Relaxed crystal structures

GaAl2As3 (P3m1), relaxed in r2SCAN:
{"group": "P3m1", "cell": {"a": 4.014, "c": 9.822}, "sites": [["Ga", "1a", 0, 0, 0], ["As", "1a", 0, 0, 0.2499], ["Al", "1b", "1/3", "2/3", 0.3323], ["As", "1b", "1/3", "2/3", 0.5829], ["Al", "1c", "2/3", "1/3", 0.666], ["As", "1c", "2/3", "1/3", 0.9161]]}

GaSi4As (Imm2), relaxed in r2SCAN:
{"group": "Imm2", "cell": {"a": 3.894, "b": 11.711, "c": 5.523}, "sites": [["Ga", "2a", 0, 0, 0.003], ["Si", "4d", 0, 0.33, -0.0086], ["As", "2b", 0, 0.5, 0.2308], ["Si", "4d", 0, 0.1703, 0.2488]]}

GaAlSi2As2 (P3m1), relaxed in r2SCAN:
{"group": "P3m1", "cell": {"a": 3.952, "c": 9.726}, "sites": [["Ga", "1a", 0, 0, 0], ["Si", "1a", 0, 0, 0.249], ["Si", "1b", "1/3", "2/3", 0.3246], ["As", "1b", "1/3", "2/3", 0.5706], ["Al", "1c", "2/3", "1/3", 0.6591], ["As", "1c", "2/3", "1/3", 0.909]]}

GaAlGeSiAs2 (P3m1), relaxed in r2SCAN:
{"group": "P3m1", "cell": {"a": 3.978, "c": 9.774}, "sites": [["Ga", "1a", 0, 0, 0], ["Ge", "1a", 0, 0, 0.2518], ["Si", "1b", "1/3", "2/3", 0.3308], ["As", "1b", "1/3", "2/3", 0.5754], ["Al", "1c", "2/3", "1/3", 0.6621], ["As", "1c", "2/3", "1/3", 0.9112]]}

GaGe2Si2As (P3m1), relaxed in r2SCAN:
{"group": "P3m1", "cell": {"a": 3.948, "c": 9.679}, "sites": [["Ga", "1a", 0, 0, 0], ["Ge", "1a", 0, 0, 0.2533], ["Si", "1b", "1/3", "2/3", 0.3348], ["Ge", "1b", "1/3", "2/3", 0.5832], ["Si", "1c", "2/3", "1/3", 0.6639], ["As", "1c", "2/3", "1/3", 0.9085]]}

GaAlGeSiAs2 (P3m1), relaxed in r2SCAN:
{"group": "P3m1", "cell": {"a": 3.98, "c": 19.529}, "sites": [["Ga", "1a", 0, 0, 0], ["Ge", "1a", 0, 0, 0.1261], ["Si", "1b", "1/3", "2/3", 0.166], ["Ge", "1b", "1/3", "2/3", 0.2895], ["Si", "1c", "2/3", "1/3", 0.329], ["As", "1c", "2/3", "1/3", 0.4511], ["Ga", "1a", 0, 0, 0.4944], ["As", "1a", 0, 0, 0.6191], ["Al", "1b", "1/3", "2/3", 0.6625], ["As", "1b", "1/3", "2/3", 0.7873], ["Al", "1c", "2/3", "1/3", 0.8311], ["As", "1c", "2/3", "1/3", 0.9558]]}

GaAlGeSiAs2 (Pmn21), relaxed in r2SCAN:
{"group": "Pmn2_1", "cell": {"a": 3.979, "b": 11.961, "c": 5.626}, "sites": [["Si", "2a", 0, 0.0805, 0.003], ["As", "2a", 0, 0.2478, 0.2324], ["Al", "2a", 0, 0.4154, -0.0241], ["As", "2a", 0, 0.5836, 0.2247], ["Ga", "2a", 0, 0.758, -0.0082], ["Ge", "2a", 0, 0.9199, 0.259]]}

Al2GeSiAs2 (P3m1), relaxed in r2SCAN:
{"group": "P3m1", "cell": {"a": 3.981, "c": 9.808}, "sites": [["Al", "1a", 0, 0, 0], ["Ge", "1a", 0, 0, 0.2545], ["Si", "1b", "1/3", "2/3", 0.334], ["As", "1b", "1/3", "2/3", 0.5777], ["Al", "1c", "2/3", "1/3", 0.6637], ["As", "1c", "2/3", "1/3", 0.9124]]}
